Relaxed structures from a DFT study of P on In's site in free-standing monolayer InSe

They can include metastable forms and reference structures, such as a clean host or a free molecule. Learned potentials proposed many of the starting structures, and made any amorphous part.

A slab (In71PSe72, charge +2), relaxed in r2SCAN+rVV10:
144
Lattice="24.0428 0 0 -12.0214 20.8217 0 0 0 21" pbc="T T F"
Se 4.057 2.342 7.76
Se 19.989 2.342 7.758
Se -2.01 5.821 7.822
Se 2.013 5.821 7.821
Se 12.023 16.14 7.757
Se -7.985 16.172 7.822
Se 7.987 16.171 7.82
Se -5.974 19.654 7.82
Se 5.977 19.654 7.82
Se 8.034 2.313 7.882
Se 12.023 2.312 7.89
Se 16.012 2.313 7.882
Se 6.02 5.802 7.882
Se 10.022 5.786 7.893
Se 14.024 5.786 7.892
Se 18.026 5.801 7.882
Se -4.008 9.265 7.887
Se 0.001 9.267 7.874
Se 4.012 9.265 7.888
Se 8.014 9.257 7.89
Se 12.023 9.252 7.892
Se 16.032 9.256 7.89
Se -6.002 12.718 7.887
Se -1.999 12.727 7.883
Se 2.002 12.727 7.882
Se 6.005 12.718 7.887
Se 10.009 12.711 7.882
Se 14.037 12.71 7.881
Se -3.995 16.19 7.873
Se 0.001 16.192 7.882
Se 3.998 16.189 7.873
Se -1.992 19.664 7.888
Se 1.995 19.663 7.887
Se 0.002 2.328 7.955
Se -10.005 19.66 7.958
Se 10.008 19.66 7.959
In 4.105 0.061 9.05
In 19.94 0.061 9.05
In 21.941 3.523 9.049
In 10.023 17.238 9.048
In 14.021 17.24 9.05
In 0.002 0.003 9.059
In 8.033 -0.002 9.15
In 16.012 -0.002 9.149
In 2.105 3.524 9.05
In 6.04 3.487 9.13
In 18.007 3.487 9.13
In 0.002 6.954 9.121
In -8.002 13.867 9.15
In 8.004 13.868 9.149
In 12.024 13.851 9.129
In -5.998 17.347 9.12
In 6 17.345 9.12
In 12.023 0.005 9.174
In 10.034 3.479 9.171
In 14.013 3.479 9.17
In 12.023 6.942 9.175
In 16.017 6.95 9.17
In -4.013 6.959 9.15
In 4.015 6.958 9.15
In 8.029 6.95 9.17
In -2.001 10.42 9.162
In 2.004 10.42 9.161
In 6.016 10.41 9.174
In 10.019 10.396 9.17
In 14.027 10.396 9.17
In 18.03 10.41 9.174
In -3.998 13.879 9.161
In 0.002 13.882 9.165
In 4.001 13.878 9.161
In -1.995 17.347 9.161
In 1.998 17.348 9.161
P 0.002 0.002 11.809
In 4.104 0.122 11.814
In 19.944 0.122 11.814
In 2.155 3.491 11.815
In 21.891 3.49 11.813
In 10.077 17.21 11.812
In 13.967 17.213 11.814
In 8.006 0 11.943
In 16.039 0 11.942
In 6.047 3.492 11.926
In 18 3.491 11.926
In -4 6.934 11.943
In 0.002 6.931 11.905
In 4.003 6.934 11.943
In -2 10.412 11.947
In 2.002 10.412 11.947
In 12.024 13.843 11.926
In -8.016 13.891 11.943
In -4.004 13.884 11.947
In 4.007 13.884 11.947
In 8.019 13.891 11.942
In -2.003 17.35 11.947
In -6.018 17.358 11.904
In 2.006 17.35 11.947
In 6.021 17.357 11.904
In 12.023 0.003 11.962
In 10.031 3.476 11.957
In 14.015 3.476 11.957
In 12.023 6.941 11.963
In 16.02 6.95 11.957
In 8.026 6.95 11.957
In -6.011 10.411 11.962
In 6.014 10.411 11.962
In 10.017 10.399 11.957
In 14.029 10.399 11.957
In 0.002 13.882 11.952
Se 0.001 2.024 12.846
Se -10.268 19.813 12.845
Se 10.271 19.811 12.842
Se 4.017 2.319 13.227
Se 8.008 2.31 13.218
Se 12.023 2.312 13.242
Se 16.038 2.31 13.217
Se 20.03 2.319 13.228
Se -1.967 5.705 13.191
Se 1.97 5.706 13.193
Se 6.005 5.781 13.218
Se 10.016 5.783 13.239
Se 14.03 5.783 13.239
Se 18.041 5.781 13.218
Se -3.995 9.237 13.225
Se 0.001 9.219 13.209
Se 3.998 9.237 13.225
Se 8.014 9.257 13.243
Se 12.023 9.259 13.239
Se 16.032 9.257 13.242
Se -6.019 12.744 13.225
Se -2.005 12.724 13.228
Se 2.008 12.723 13.228
Se 6.022 12.744 13.224
Se 10.019 12.735 13.217
Se 14.027 12.734 13.218
Se -4.037 16.214 13.209
Se 0.001 16.199 13.227
Se 4.039 16.213 13.209
Se 12.022 16.188 13.228
Se -8.064 16.266 13.191
Se 8.066 16.266 13.192
Se -6.095 19.674 13.194
Se -2.023 19.666 13.224
Se 2.026 19.666 13.225
Se 6.098 19.674 13.192

A slab (In71PSe72), relaxed in r2SCAN+rVV10:
144
Lattice="24.0428 0 0 -12.0214 20.8217 0 0 0 21" pbc="T T F"
Se 8.012 2.312 7.829
Se 12.024 2.311 7.833
Se 16.035 2.312 7.835
Se 3.992 2.374 7.757
Se 20.052 2.373 7.764
Se -1.995 5.811 7.819
Se 1.997 5.812 7.816
Se 6.007 5.797 7.827
Se 10.019 5.779 7.829
Se 14.029 5.778 7.832
Se 18.04 5.796 7.833
Se 12.023 9.246 7.835
Se -4.004 9.271 7.828
Se 0.002 9.269 7.843
Se 4.008 9.272 7.826
Se 8.014 9.251 7.827
Se 16.032 9.25 7.829
Se -6.009 12.724 7.838
Se -2.001 12.737 7.831
Se 2.005 12.738 7.832
Se 6.013 12.726 7.84
Se 10.012 12.713 7.844
Se 14.033 12.713 7.844
Se -8.005 16.174 7.78
Se -4.008 16.2 7.833
Se 0.003 16.203 7.826
Se 4.012 16.2 7.837
Se 8.007 16.174 7.784
Se 12.022 16.167 7.827
Se -5.995 19.652 7.787
Se -2 19.672 7.834
Se 2.007 19.672 7.838
Se 5.999 19.652 7.794
Se -10.042 19.648 7.897
Se 10.044 19.65 7.899
Se 0.001 2.367 7.983
In 4.034 0.056 8.989
In 20.013 0.055 8.995
In 12.023 0.003 9.115
In 0.002 0.07 9.143
In 5.998 3.475 9.085
In 10.018 3.467 9.104
In 14.029 3.467 9.109
In 18.048 3.476 9.094
In 8.014 6.939 9.103
In 12.023 6.931 9.107
In 16.033 6.939 9.108
In -3.995 6.959 9.106
In 0.002 6.953 9.123
In 3.998 6.959 9.101
In -6.01 10.409 9.108
In -2.003 10.425 9.111
In 2.007 10.425 9.111
In 6.014 10.409 9.108
In 10.016 10.396 9.111
In 14.03 10.396 9.111
In -8.008 13.889 9.108
In -4.005 13.885 9.108
In 0.002 13.892 9.108
In 4.009 13.886 9.111
In 8.012 13.889 9.111
In 12.023 13.858 9.113
In -6.033 17.344 9.084
In 6.036 17.344 9.091
In 10.007 17.29 9.109
In 14.038 17.288 9.107
In -2.001 17.356 9.102
In 2.005 17.356 9.106
In -4.015 20.818 9.098
In 4.02 20.818 9.106
In 2.079 3.55 9.184
In 21.967 3.549 9.188
P 12.024 19.502 11.287
In 3.995 0.114 11.751
In 20.052 0.113 11.758
In 12.023 0.001 11.901
In 5.979 3.469 11.876
In 10.013 3.458 11.889
In 14.033 3.458 11.893
In 18.066 3.47 11.884
In -3.981 6.945 11.892
In 0.002 6.948 11.914
In 3.985 6.945 11.888
In 8.009 6.928 11.887
In 12.023 6.922 11.893
In 16.037 6.929 11.891
In -6.005 10.4 11.892
In -2.004 10.427 11.896
In 2.008 10.427 11.896
In 6.009 10.4 11.891
In 10.013 10.382 11.894
In 14.033 10.383 11.895
In 12.023 13.826 11.898
In -8.001 13.868 11.902
In -4.007 13.891 11.892
In 0.002 13.897 11.894
In 4.011 13.891 11.895
In 8.005 13.869 11.905
In 9.983 17.189 11.883
In 14.066 17.185 11.88
In -6.042 17.345 11.873
In 6.046 17.344 11.88
In -2.004 17.36 11.885
In 2.007 17.359 11.889
In -4.053 20.817 11.887
In 4.057 20.817 11.895
In -1.929 3.468 11.964
In 1.931 3.468 11.96
Se -10.27 19.731 12.759
Se 10.278 19.733 12.763
Se 0.002 2.157 12.974
Se 7.993 2.31 13.149
Se -6.129 19.679 13.114
Se 6.133 19.678 13.121
Se 3.996 2.31 13.177
Se 12.022 2.313 13.171
Se 16.052 2.311 13.156
Se 20.051 2.309 13.183
Se -2.002 5.818 13.199
Se 2.006 5.817 13.196
Se 5.998 5.779 13.15
Se 10.013 5.771 13.164
Se 14.032 5.772 13.167
Se 18.048 5.781 13.157
Se 8.008 9.237 13.171
Se 12.023 9.236 13.17
Se 16.038 9.239 13.173
Se -4.003 9.262 13.17
Se 0.002 9.28 13.167
Se 4.007 9.261 13.168
Se -6 12.714 13.169
Se -2.003 12.745 13.17
Se 2.006 12.745 13.171
Se 6.004 12.713 13.17
Se 10.008 12.695 13.171
Se 14.039 12.697 13.17
Se 12.024 16.135 13.188
Se -7.969 16.156 13.24
Se -4.021 16.218 13.15
Se 0.001 16.213 13.168
Se 4.023 16.217 13.156
Se 7.975 16.156 13.243
Se -2.031 19.674 13.158
Se 2.032 19.674 13.162

A slab (In71PSe72), relaxed in r2SCAN+rVV10:
144
Lattice="24.0428 0 0 -12.0214 20.8217 0 0 0 21" pbc="T T F"
Se 12.023 16.12 7.44
Se -7.957 16.133 7.506
Se 7.962 16.134 7.51
Se -9.97 19.617 7.526
Se 9.975 19.618 7.524
Se 10.011 5.771 7.649
Se 14.038 5.771 7.649
Se 7.998 9.225 7.629
Se 12.024 9.224 7.612
Se 16.05 9.225 7.628
Se -5.98 12.686 7.603
Se -1.989 12.701 7.644
Se 1.995 12.701 7.644
Se 5.986 12.687 7.604
Se 10.002 12.68 7.57
Se 14.046 12.68 7.571
Se -3.985 16.186 7.603
Se 0.003 16.192 7.626
Se 3.99 16.185 7.602
Se -5.993 19.672 7.58
Se -2.002 19.676 7.644
Se 2.008 19.676 7.645
Se 5.998 19.671 7.581
Se 7.989 2.322 7.669
Se 12.024 2.314 7.655
Se 16.058 2.322 7.668
Se 3.93 2.385 7.715
Se 20.117 2.385 7.717
Se 5.99 5.775 7.674
Se 18.058 5.775 7.675
Se -3.976 9.217 7.666
Se 0.003 9.205 7.708
Se 3.981 9.218 7.666
Se -1.962 5.693 7.827
Se 1.968 5.694 7.827
Se 0.002 2.177 7.927
In 10.008 17.263 8.704
In 14.041 17.26 8.704
In 4.018 0.013 8.82
In 20.031 0.011 8.82
In -7.995 13.849 8.842
In 8.001 13.848 8.843
In 12.023 13.844 8.802
In -6.011 17.343 8.833
In 6.014 17.343 8.834
In 12.024 0.002 8.928
In 16.043 -0.002 8.917
In 10.013 3.464 8.931
In 14.035 3.463 8.931
In 8.005 6.924 8.929
In 12.024 6.923 8.912
In 16.044 6.925 8.929
In -5.991 10.385 8.907
In 5.996 10.385 8.907
In 10.014 10.381 8.877
In 14.034 10.38 8.877
In -3.998 13.872 8.888
In 0.002 13.88 8.913
In 4.003 13.872 8.889
In -1.999 17.351 8.899
In 2.004 17.351 8.899
In 12.023 20.531 8.887
In -4.016 20.819 8.916
In 5.987 3.473 8.964
In 18.059 3.473 8.965
In -3.99 6.92 8.984
In 3.996 6.921 8.983
In -1.993 10.398 8.952
In 1.999 10.397 8.952
In 0.002 6.933 9.076
In -1.965 3.416 9.211
In 1.971 3.416 9.21
In 10.066 17.282 11.473
In 13.985 17.274 11.473
P -12.016 20.81 11.468
In 3.991 0.107 11.591
In 20.058 0.107 11.59
In -8.025 13.899 11.629
In 8.032 13.9 11.63
In 12.023 13.852 11.59
In -6.039 17.368 11.617
In 6.043 17.367 11.618
In 7.972 0.006 11.705
In 12.024 0.005 11.714
In 16.077 0.007 11.706
In 10.013 3.465 11.716
In 14.034 3.464 11.716
In 8.012 6.937 11.714
In 12.024 6.931 11.697
In 16.036 6.937 11.714
In -6.018 10.436 11.691
In -2.005 10.441 11.738
In 2.01 10.44 11.738
In 6.023 10.437 11.691
In 10.02 10.397 11.661
In 14.028 10.397 11.661
In -4.016 13.905 11.673
In 0.003 13.907 11.697
In 4.021 13.906 11.673
In -2.01 17.366 11.682
In 2.015 17.365 11.683
In 5.98 3.487 11.751
In 18.066 3.488 11.752
In -4.01 6.985 11.763
In 4.016 6.986 11.762
In 0.002 6.981 11.859
In -1.856 3.468 12.019
In 1.859 3.469 12.018
Se -10.291 19.728 12.55
Se 10.3 19.734 12.553
Se 12.023 16.184 12.842
Se 12.024 9.26 12.949
Se 10.03 12.734 12.901
Se 14.018 12.735 12.899
Se -6.038 12.77 12.94
Se 6.044 12.772 12.94
Se -8.074 16.244 12.873
Se -4.048 16.232 12.928
Se 4.052 16.231 12.931
Se 8.082 16.247 12.871
Se -6.12 19.665 12.916
Se 6.126 19.665 12.917
Se 4.019 2.28 13.049
Se 8.005 2.309 12.989
Se 12.023 2.313 12.991
Se 16.041 2.309 12.99
Se 20.027 2.28 13.048
Se 6.024 5.799 13.021
Se 10.024 5.783 12.983
Se 14.025 5.783 12.983
Se 18.024 5.8 13.022
Se -4.033 9.322 13.009
Se 4.038 9.322 13.009
Se 8.025 9.268 12.963
Se 16.023 9.269 12.964
Se -2.016 12.78 12.975
Se 2.021 12.78 12.975
Se 0.002 16.227 12.964
Se -2.029 19.673 12.966
Se 2.035 19.673 12.965
Se -2.052 5.895 13.104
Se 2.057 5.895 13.102
Se 0.002 9.343 13.053
Se 0.002 2.639 13.56

A slab (In71PSe72), relaxed in r2SCAN+rVV10:
144
Lattice="24.0428 0 0 -12.0214 20.8217 0 0 0 21" pbc="T T F"
Se 4.07 2.35 7.437
Se 0.016 2.376 7.518
Se 2.028 5.861 7.507
Se -9.954 19.648 7.518
Se -5.931 19.647 7.507
Se 8.061 2.319 7.57
Se 12.055 2.311 7.631
Se -2.019 5.795 7.578
Se 6.039 5.822 7.57
Se 10.042 5.798 7.613
Se -4.018 9.248 7.645
Se -0.002 9.277 7.603
Se 4.025 9.297 7.605
Se 8.029 9.285 7.632
Se -6.022 12.719 7.645
Se -2.001 12.726 7.627
Se 2.018 12.747 7.648
Se -8.013 16.176 7.578
Se -3.989 16.181 7.602
Se 0.027 16.196 7.648
Se -1.957 19.658 7.605
Se 20.01 2.208 7.716
Se 16.046 2.296 7.676
Se 14.039 5.781 7.651
Se 18.036 5.755 7.669
Se 12.026 9.269 7.651
Se 16.026 9.253 7.655
Se 10.012 12.749 7.677
Se 14.002 12.743 7.669
Se 6.027 12.768 7.671
Se 4.048 16.219 7.712
Se 11.918 16.226 7.717
Se 2.049 19.657 7.67
Se 8.073 16.272 7.83
Se 6.107 19.677 7.83
Se 10.134 19.732 7.925
In 4.089 0.033 8.7
In 2.072 3.525 8.701
In 8.05 0.001 8.841
In 6.041 3.488 8.8
In 22.024 3.471 8.816
In 0.006 6.943 8.832
In 4.026 6.971 8.842
In 14.019 17.339 8.816
In -6.005 17.356 8.832
In 0.252 0.145 8.881
In 10.046 3.479 8.878
In 14.044 3.467 8.932
In -4.001 6.931 8.915
In 12.035 6.949 8.914
In 16.036 6.937 8.932
In 8.036 6.961 8.879
In -2.005 10.413 8.899
In 2.007 10.421 8.891
In 6.023 10.439 8.91
In 10.024 10.43 8.932
In 14.026 10.42 8.932
In 18.029 10.409 8.929
In -8.02 13.891 8.915
In -4.006 13.879 8.899
In 0 13.881 8.916
In -1.993 17.35 8.891
In 0.03 20.819 8.91
In 16.052 -0.002 8.987
In 18.04 3.446 8.965
In 4.014 13.895 8.958
In 8.024 13.902 8.988
In 12.004 13.901 8.966
In 2.019 17.351 8.958
In 6.017 17.355 9.078
In 10.047 17.411 9.213
In 8.08 20.818 9.212
P 0.007 0.001 11.462
In 4.045 0.073 11.47
In 2.083 3.464 11.47
In 7.989 0.002 11.629
In 21.954 3.4 11.586
In 6.033 3.484 11.588
In -0.001 6.905 11.616
In 3.996 6.917 11.629
In 13.923 17.313 11.587
In -6.041 17.368 11.616
In 10.027 3.476 11.662
In 14.029 3.467 11.717
In 8.024 6.947 11.662
In 12.028 6.944 11.699
In 16.035 6.937 11.717
In 20.051 6.897 11.704
In -2.012 10.395 11.683
In 1.987 10.388 11.675
In 5.991 10.389 11.694
In 10.017 10.417 11.717
In 14.025 10.419 11.717
In 18.026 10.407 11.715
In -4.025 13.881 11.683
In -0.024 13.867 11.7
In 3.982 13.863 11.744
In 15.999 13.916 11.705
In -2.032 17.349 11.675
In 1.976 17.339 11.744
In -0.029 20.816 11.694
In 18.031 3.434 11.752
In 7.978 13.854 11.766
In 11.989 13.9 11.753
In 3.965 20.805 11.766
In 5.976 17.332 11.861
In 9.947 17.48 12.021
In 8.089 20.697 12.02
Se 0.076 2.034 12.549
Se -10.217 19.871 12.549
Se 4.013 2.317 12.838
Se 7.997 2.316 12.899
Se -1.949 5.685 12.915
Se 1.989 5.699 12.869
Se 6.004 5.769 12.9
Se -0.012 9.197 12.93
Se 3.98 9.202 12.942
Se -4.062 16.213 12.93
Se -8.071 16.291 12.915
Se -6.09 19.694 12.869
Se -2.062 19.668 12.942
Se 12.002 2.313 12.965
Se 16.008 2.315 13.025
Se 20.059 2.341 13.048
Se 10.011 5.78 12.951
Se 14.022 5.787 12.984
Se 18.04 5.777 12.99
Se -4.001 9.224 12.966
Se 8.004 9.238 12.965
Se 12.022 9.251 12.984
Se 16.028 9.254 12.992
Se -6.033 12.744 12.965
Se -2.034 12.707 12.965
Se 1.961 12.682 12.978
Se 5.966 12.665 13.013
Se 10.009 12.706 13.026
Se 14.023 12.736 12.99
Se -0.057 16.179 12.978
Se 12.056 16.203 13.048
Se 1.93 19.656 13.013
Se 7.944 16.096 13.106
Se 3.931 16.151 13.058
Se 5.889 19.654 13.106
Se 9.737 19.504 13.563

A slab (In71PSe72, charge +1, net moment 1 μB), relaxed in r2SCAN+rVV10:
144
Lattice="24.0428 0 0 -12.0214 20.8217 0 0 0 21" pbc="T T F"
Se 12.022 16.129 7.72
Se 20.049 2.362 7.85
Se 10.005 12.692 7.843
Se 14.042 12.694 7.844
Se -7.969 16.15 7.781
Se 7.976 16.151 7.783
Se -5.987 19.665 7.827
Se 5.991 19.663 7.824
Se 8.011 2.318 7.897
Se 12.022 2.313 7.895
Se 16.033 2.318 7.893
Se 3.994 2.359 7.854
Se -1.985 5.765 7.924
Se 1.99 5.762 7.929
Se 6.003 5.787 7.904
Se 10.015 5.777 7.893
Se 14.031 5.778 7.893
Se 18.044 5.789 7.902
Se -3.992 9.242 7.898
Se 0.003 9.241 7.913
Se 3.997 9.241 7.9
Se 8.005 9.238 7.88
Se 12.023 9.236 7.873
Se 16.041 9.239 7.878
Se -5.99 12.701 7.866
Se -1.994 12.717 7.883
Se 1.999 12.716 7.884
Se 5.995 12.702 7.867
Se -3.991 16.189 7.861
Se 0.003 16.194 7.876
Se 3.995 16.188 7.858
Se -9.992 19.638 7.861
Se 10 19.641 7.857
Se -1.997 19.671 7.887
Se 2.002 19.671 7.887
Se 0 2.243 8.079
In 10.015 17.255 8.994
In 14.033 17.25 8.992
In 4.054 0.034 9.062
In 19.994 0.034 9.054
In 10.016 10.387 9.143
In 14.031 10.387 9.142
In 12.023 13.845 9.082
In -7.998 13.858 9.114
In -3.998 13.876 9.145
In 4.003 13.877 9.146
In 8.005 13.857 9.114
In -6.006 17.344 9.099
In 6.01 17.343 9.097
In 12.024 20.671 9.13
In 8.02 -0.001 9.154
In 12.024 0.004 9.173
In 16.029 0 9.152
In 2.043 3.48 9.242
In 6.01 3.477 9.168
In 10.021 3.47 9.174
In 14.024 3.47 9.172
In 18.032 3.478 9.165
In 22 3.483 9.235
In -3.995 6.939 9.185
In 0.002 6.942 9.209
In 4.001 6.939 9.187
In 8.016 6.936 9.172
In 12.023 6.93 9.166
In 16.03 6.938 9.171
In -6.003 10.396 9.16
In -1.998 10.413 9.177
In 2.003 10.413 9.178
In 6.007 10.397 9.162
In 0.003 13.883 9.16
In -1.997 17.35 9.151
In 2.003 17.35 9.151
In 4.035 0.112 11.831
In 20.016 0.115 11.822
In 10.072 17.243 11.76
In 13.983 17.227 11.759
P 12.031 20.784 11.8
In 7.989 0.003 11.945
In 16.062 0.005 11.943
In -6.015 10.421 11.946
In 6.019 10.423 11.949
In 10.018 10.395 11.929
In 14.029 10.395 11.928
In 12.022 13.84 11.874
In -8.018 13.89 11.905
In -4.009 13.896 11.93
In 0.003 13.897 11.946
In 4.016 13.897 11.931
In 8.026 13.893 11.904
In -6.031 17.362 11.883
In -2.006 17.359 11.936
In 2.013 17.359 11.936
In 6.036 17.363 11.881
In 12.025 0.003 11.96
In -2.006 3.511 12.014
In 2.002 3.504 12.02
In 6.007 3.484 11.959
In 10.02 3.469 11.96
In 14.025 3.469 11.958
In 18.034 3.486 11.956
In 8.018 6.941 11.958
In 12.023 6.934 11.952
In 16.028 6.943 11.956
In -4.002 6.961 11.972
In 0.002 6.965 11.994
In 4.006 6.96 11.974
In -2.004 10.432 11.962
In 2.009 10.432 11.963
Se -10.269 19.733 12.836
Se 10.28 19.749 12.839
Se 12.024 16.177 13.149
Se 8.003 2.309 13.225
Se 12.023 2.312 13.238
Se 16.041 2.31 13.225
Se 6.011 5.787 13.239
Se 10.019 5.782 13.234
Se 14.028 5.782 13.232
Se 18.036 5.789 13.235
Se -4.013 9.28 13.237
Se 0.003 9.287 13.249
Se 4.017 9.28 13.238
Se 8.019 9.26 13.225
Se 12.024 9.258 13.214
Se 16.028 9.261 13.225
Se 10.024 12.73 13.178
Se 14.023 12.732 13.176
Se -6.026 12.754 13.202
Se -2.01 12.755 13.224
Se 2.016 12.756 13.224
Se 6.034 12.757 13.202
Se -8.065 16.245 13.156
Se -4.042 16.224 13.189
Se 0.004 16.215 13.216
Se 4.049 16.225 13.19
Se 8.075 16.251 13.151
Se -6.109 19.671 13.174
Se -2.026 19.67 13.217
Se 2.035 19.671 13.216
Se 6.119 19.673 13.169
Se -0.005 2.317 13.251
Se 4.007 2.305 13.258
Se 20.035 2.306 13.252
Se -2.005 5.817 13.28
Se 2.008 5.814 13.279

A slab (In71PSe72, charge +2), relaxed in HSE06:
144
Lattice="24.2335 0 0 -12.1167 20.9868 0 0 0 21" pbc="T T F"
Se 4.089 2.361 7.773
Se 20.145 2.361 7.772
Se -2.028 5.865 7.838
Se 2.028 5.865 7.838
Se -8.053 16.3 7.84
Se 8.052 16.299 7.839
Se 12.117 16.266 7.775
Se -6.025 19.811 7.838
Se 6.024 19.811 7.839
Se 8.097 2.332 7.894
Se 12.117 2.331 7.901
Se 16.137 2.332 7.895
Se 6.068 5.847 7.894
Se 10.101 5.832 7.904
Se 14.133 5.832 7.904
Se 18.166 5.847 7.895
Se -4.042 9.336 7.903
Se 0 9.339 7.888
Se 4.043 9.336 7.902
Se 8.077 9.329 7.902
Se 12.117 9.324 7.905
Se 16.158 9.329 7.903
Se -6.053 12.819 7.903
Se -2.018 12.827 7.898
Se 2.017 12.827 7.897
Se 6.053 12.819 7.903
Se 10.088 12.81 7.896
Se 14.146 12.81 7.896
Se -4.03 16.318 7.889
Se 0 16.321 7.897
Se 4.029 16.318 7.889
Se -2.011 19.82 7.901
Se 2.011 19.82 7.902
Se 0 2.348 7.958
Se -10.086 19.815 7.962
Se 10.085 19.815 7.963
In 0 0.003 9.02
In 4.132 0.061 9.039
In 20.101 0.061 9.04
In 2.118 3.549 9.039
In 22.115 3.549 9.038
In 10.103 17.378 9.04
In 14.129 17.379 9.042
In 8.097 0.001 9.143
In 16.137 0.001 9.143
In 6.09 3.516 9.121
In 18.144 3.516 9.122
In -4.048 7.012 9.144
In 0 7.01 9.114
In 4.049 7.012 9.143
In -8.069 13.976 9.145
In 8.069 13.975 9.145
In 12.117 13.956 9.125
In -6.047 17.483 9.115
In 6.046 17.482 9.116
In 12.117 0.006 9.165
In 10.113 3.507 9.16
In 14.121 3.507 9.161
In 8.093 7.005 9.161
In 12.117 6.996 9.165
In 16.141 7.005 9.161
In -2.019 10.502 9.154
In 2.019 10.502 9.154
In 6.063 10.491 9.166
In 10.097 10.476 9.162
In 14.137 10.477 9.162
In 18.171 10.491 9.167
In -4.032 13.988 9.155
In 0 13.992 9.157
In 4.032 13.988 9.155
In -2.013 17.485 9.154
In 2.012 17.485 9.154
P 0 0.001 11.788
In 4.129 0.125 11.818
In 20.109 0.124 11.819
In 2.169 3.51 11.819
In 22.066 3.509 11.818
In 10.161 17.352 11.82
In 14.072 17.35 11.821
In 8.069 0.001 11.95
In 6.096 3.52 11.932
In 18.14 3.519 11.934
In 0.001 6.98 11.912
In 12.117 13.949 11.936
In -6.071 17.497 11.913
In 6.072 17.497 11.914
In 12.118 0.004 11.968
In 16.166 0.001 11.95
In 10.111 3.503 11.962
In 14.124 3.503 11.962
In -4.033 6.986 11.951
In 4.035 6.987 11.95
In 8.09 7.004 11.962
In 12.117 6.996 11.968
In 16.146 7.004 11.963
In -2.016 10.492 11.955
In 2.017 10.492 11.954
In 6.062 10.492 11.968
In 10.096 10.48 11.963
In 14.139 10.479 11.963
In 18.173 10.491 11.969
In -8.083 13.999 11.952
In -4.038 13.994 11.955
In 0.001 13.991 11.959
In 4.039 13.994 11.955
In 8.084 13.999 11.952
In -2.021 17.487 11.954
In 2.022 17.487 11.954
Se 0.001 2.016 12.828
Se -10.372 19.981 12.827
Se 10.372 19.98 12.828
Se 4.05 2.338 13.213
Se 8.072 2.329 13.202
Se 12.117 2.33 13.226
Se 16.162 2.329 13.203
Se 20.186 2.338 13.213
Se -1.985 5.744 13.175
Se 1.987 5.746 13.175
Se 6.054 5.826 13.203
Se 10.095 5.828 13.222
Se 14.139 5.828 13.223
Se 18.182 5.826 13.204
Se -4.028 9.308 13.21
Se 0.001 9.288 13.193
Se 4.03 9.309 13.209
Se 8.077 9.328 13.227
Se 12.117 9.33 13.224
Se 16.158 9.328 13.228
Se -6.069 12.843 13.211
Se -2.022 12.823 13.212
Se 2.023 12.823 13.212
Se 6.07 12.843 13.21
Se 10.098 12.832 13.205
Se 14.136 12.832 13.205
Se -4.072 16.343 13.194
Se 0 16.327 13.212
Se 4.073 16.343 13.194
Se 12.116 16.311 13.215
Se -8.133 16.393 13.177
Se 8.134 16.394 13.177
Se -6.146 19.834 13.176
Se -2.04 19.822 13.209
Se 2.041 19.822 13.209
Se 6.148 19.834 13.175
